Relaxed surfaces of Mo7Se8 (P31)

Miller indices refer to the conventional cell with roughly a = 10.2 Å, c = 10.6 Å. A slab's termination, or an adsorbate's site, needn't be the most stable one. Unless it was free, the lattice is the bulk crystal's, which may come from another functional.

A (10-11) slab (42 Mo and 48 Se atoms, net moment 8.8 μB), relaxed in RPBE with the first 74 atoms held:
90
Lattice="10.1276 0 0 5.0638 14.1248 0 0 0 28.3002" pbc="T T F"
Se 5.005 10.903 6.025
Se 4.972 1.355 6.086
Se 3.356 7.753 6.54
Se 8.619 3.04 6.563
Se 7.149 7.945 6.785
Mo 12.863 10.189 6.811
Se 8.397 12.222 6.76
Mo 7.97 5.454 6.876
Mo 2.728 0.645 7.012
Se 12.184 12.661 7.034
Se 2.225 3.178 7.14
Se 10.453 9.51 7.546
Se 5.554 4.825 7.632
Se 0.362 0.092 7.841
Mo 10.087 4.463 8.047
Mo 4.872 9.241 7.998
Mo 9.976 13.817 8.074
Mo 9.435 7.145 8.279
Mo 14.29 11.809 8.304
Mo 4.432 2.372 8.414
Mo 8.054 9.52 8.474
Mo 12.571 8.492 8.84
Mo 7.644 3.827 8.869
Mo 7.487 13.12 9.016
Mo 6.892 6.584 9.054
Mo 11.857 11.136 9.144
Se 6.679 1.292 9.285
Mo 1.901 1.633 9.295
Se 11.509 6.105 9.458
Se 6.181 10.797 9.645
Se 4.559 7.686 10.045
Se 9.801 3.026 10.138
Se 9.642 12.248 10.196
Mo 9.16 5.529 10.319
Mo 4.032 0.655 10.488
Se 8.36 8.093 10.543
Mo 3.838 10.125 10.527
Se 3.527 3.307 10.641
Se 13.431 12.638 10.749
Se 6.681 4.964 11.065
Mo 5.864 2.57 11.239
Se 6.685 14.108 11.242
Se 11.693 9.104 11.311
Mo 11.461 11.508 11.844
Se 5.257 0.701 12.885
Se 10.097 5.535 12.915
Se 5.085 10.058 12.993
Se 8.274 2.275 13.395
Se 8.633 11.661 13.434
Mo 7.718 4.784 13.606
Mo 7.881 14.119 13.643
Se 1.884 2.501 13.701
Se 3.348 6.775 13.658
Mo 12.835 9.325 13.792
Se 7.125 7.255 13.95
Se 12.457 11.951 14.132
Se 5.356 4.117 14.517
Se 5.548 13.495 14.599
Mo 9.874 3.792 14.833
Se 10.485 8.779 14.763
Mo 10.117 13.172 14.904
Mo 4.904 8.369 14.959
Mo 4.366 1.688 15.127
Mo 9.194 6.378 15.192
Mo 2.931 4.029 15.341
Mo 4.461 11.051 15.301
Mo 7.471 3.06 15.717
Mo 7.673 12.49 15.74
Mo 1.829 1.138 15.929
Mo 12.548 7.688 15.884
Mo 6.793 5.69 16.019
Se 6.679 9.971 16.16
Mo 12.029 10.311 16.17
Se 6.445 0.659 16.333
Se 11.272 5.34 16.554
Se 9.596 2.267 16.983
Se 4.518 6.688 17.037
Mo 4.08 0.091 17.126
Se 9.801 11.719 17.068
Mo 8.904 4.733 17.299
Se 3.298 2.62 17.43
Mo 4.121 9.277 17.351
Se 8.65 7.326 17.548
Se 13.609 11.923 17.561
Se 6.779 13.57 18.022
Mo 5.78 11.17 18.078
Se 6.619 4.092 18.234
Se 11.908 8.693 18.185
Mo 6.537 6.688 18.558
Se 5.839 9.101 19.521

A (10-11) slab with N added as an adsorbate (42 Mo, 1 N and 48 Se atoms, net moment 8.8 μB), relaxed in RPBE with the first 62 atoms held:
91
Lattice="10.1276 0 0 5.0638 14.1248 0 0 0 28.3002" pbc="T T F"
Se 5.84 9.097 6.279
Mo 6.535 6.683 7.241
Se 6.616 4.089 7.567
Se 11.908 8.692 7.616
Mo 5.78 11.169 7.721
Se 6.778 13.57 7.778
Se 13.607 11.922 8.239
Se 8.645 7.327 8.252
Se 3.296 2.623 8.37
Mo 4.121 9.277 8.448
Mo 8.9 4.733 8.5
Mo 4.08 0.09 8.674
Se 9.801 11.719 8.732
Se 9.597 2.268 8.816
Se 4.516 6.687 8.763
Se 11.245 5.351 9.28
Se 6.445 0.659 9.468
Se 6.679 9.971 9.641
Mo 12.029 10.311 9.63
Mo 6.793 5.69 9.782
Mo 1.829 1.138 9.871
Mo 12.548 7.688 9.916
Mo 7.471 3.06 10.083
Mo 7.673 12.49 10.06
Mo 2.931 4.029 10.459
Mo 4.461 11.051 10.499
Mo 9.194 6.378 10.608
Mo 4.366 1.688 10.673
Mo 4.904 8.369 10.842
Mo 10.117 13.172 10.896
Mo 9.874 3.792 10.968
Se 10.485 8.779 11.037
Se 5.548 13.495 11.201
Se 5.356 4.117 11.283
Se 12.457 11.951 11.668
Se 7.125 7.255 11.85
Mo 12.835 9.325 12.008
Se 1.884 2.501 12.099
Se 3.348 6.775 12.142
Mo 7.718 4.784 12.194
Mo 7.881 14.119 12.157
Se 8.274 2.275 12.405
Se 8.633 11.661 12.367
Se 5.085 10.058 12.807
Se 5.257 0.701 12.915
Se 10.097 5.535 12.885
Mo 11.461 11.508 13.956
Se 11.693 9.104 14.49
Mo 5.864 2.57 14.561
Se 6.685 14.108 14.558
Se 6.681 4.964 14.735
Se 13.431 12.638 15.051
Se 3.527 3.307 15.159
Mo 4.032 0.655 15.313
Se 8.36 8.093 15.257
Mo 3.838 10.125 15.274
Mo 9.16 5.529 15.481
Se 9.642 12.248 15.604
Se 9.801 3.026 15.662
Se 4.559 7.686 15.755
Se 6.181 10.797 16.155
Se 11.509 6.105 16.343
Se 6.642 1.295 16.526
Mo 1.886 1.641 16.509
Mo 11.847 11.137 16.646
Mo 6.922 6.593 16.808
Mo 7.478 13.121 16.786
Mo 7.622 3.809 16.92
Mo 12.547 8.497 16.944
Mo 4.405 2.37 17.39
Mo 7.984 9.434 17.419
Mo 9.574 7.217 17.491
Mo 14.264 11.812 17.502
Mo 9.958 13.819 17.732
Mo 10.08 4.45 17.815
Mo 4.847 9.241 17.843
Se 0.347 0.092 17.955
Se 5.485 4.816 18.132
Se 10.409 9.602 18.202
Se 2.188 3.176 18.68
Mo 2.707 0.644 18.794
Se 12.166 12.675 18.767
Mo 7.857 5.349 19.025
N 9.638 6.172 19.021
Se 6.852 7.947 19.042
Mo 12.814 10.203 18.99
Se 8.371 12.238 19.059
Se 8.499 2.934 19.165
Se 3.271 7.762 19.267
Se 4.95 1.363 19.723
Se 4.944 10.928 19.801

A (10-11) slab with N added as an adsorbate (42 Mo, 1 N and 48 Se atoms, net moment 6.2 μB), relaxed in RPBE with the first 74 atoms held:
91
Lattice="10.1276 0 0 5.0638 14.1248 0 0 0 28.3002" pbc="T T F"
Se 5.005 10.903 6.025
Se 4.972 1.355 6.086
Se 3.356 7.753 6.54
Se 8.619 3.04 6.563
Se 7.149 7.945 6.785
Mo 12.863 10.189 6.811
Se 8.397 12.222 6.76
Mo 7.97 5.454 6.876
Mo 2.728 0.645 7.012
Se 12.184 12.661 7.034
Se 2.225 3.178 7.14
Se 10.453 9.51 7.546
Se 5.554 4.825 7.632
Se 0.362 0.092 7.841
Mo 10.087 4.463 8.047
Mo 4.872 9.241 7.998
Mo 9.976 13.817 8.074
Mo 9.435 7.145 8.279
Mo 14.29 11.809 8.304
Mo 4.432 2.372 8.414
Mo 8.054 9.52 8.474
Mo 12.571 8.492 8.84
Mo 7.644 3.827 8.869
Mo 7.487 13.12 9.016
Mo 6.892 6.584 9.054
Mo 11.857 11.136 9.144
Se 6.679 1.292 9.285
Mo 1.901 1.633 9.295
Se 11.509 6.105 9.458
Se 6.181 10.797 9.645
Se 4.559 7.686 10.045
Se 9.801 3.026 10.138
Se 9.642 12.248 10.196
Mo 9.16 5.529 10.319
Mo 4.032 0.655 10.488
Se 8.36 8.093 10.543
Mo 3.838 10.125 10.527
Se 3.527 3.307 10.641
Se 13.431 12.638 10.749
Se 6.681 4.964 11.065
Mo 5.864 2.57 11.239
Se 6.685 14.108 11.242
Se 11.693 9.104 11.311
Mo 11.461 11.508 11.844
Se 5.257 0.701 12.885
Se 10.097 5.535 12.915
Se 5.085 10.058 12.993
Se 8.274 2.275 13.395
Se 8.633 11.661 13.434
Mo 7.718 4.784 13.606
Mo 7.881 14.119 13.643
Se 1.884 2.501 13.701
Se 3.348 6.775 13.658
Mo 12.835 9.325 13.792
Se 7.125 7.255 13.95
Se 12.457 11.951 14.132
Se 5.356 4.117 14.517
Se 5.548 13.495 14.599
Mo 9.874 3.792 14.833
Se 10.485 8.779 14.763
Mo 10.117 13.172 14.904
Mo 4.904 8.369 14.959
Mo 4.366 1.688 15.127
Mo 9.194 6.378 15.192
Mo 2.931 4.029 15.341
Mo 4.461 11.051 15.301
Mo 7.471 3.06 15.717
Mo 7.673 12.49 15.74
Mo 1.829 1.138 15.929
Mo 12.548 7.688 15.884
Mo 6.793 5.69 16.019
Se 6.679 9.971 16.16
Mo 12.029 10.311 16.17
Se 6.445 0.659 16.333
Se 11.275 5.362 16.547
Se 9.598 2.187 16.953
Mo 4.097 0.103 17.126
Se 4.54 6.749 17.096
Se 9.799 11.721 17.065
Mo 8.941 4.633 17.235
Se 3.302 2.634 17.421
Mo 4.079 9.369 17.374
Se 13.536 12.049 17.458
Se 8.446 7.09 17.662
Se 6.64 3.94 17.98
Mo 5.71 11.383 17.971
Se 6.803 13.644 18.028
Se 11.88 8.705 18.173
Mo 6.198 7.595 18.78
Se 5.416 9.755 19.792
N 6.025 6.594 20.077
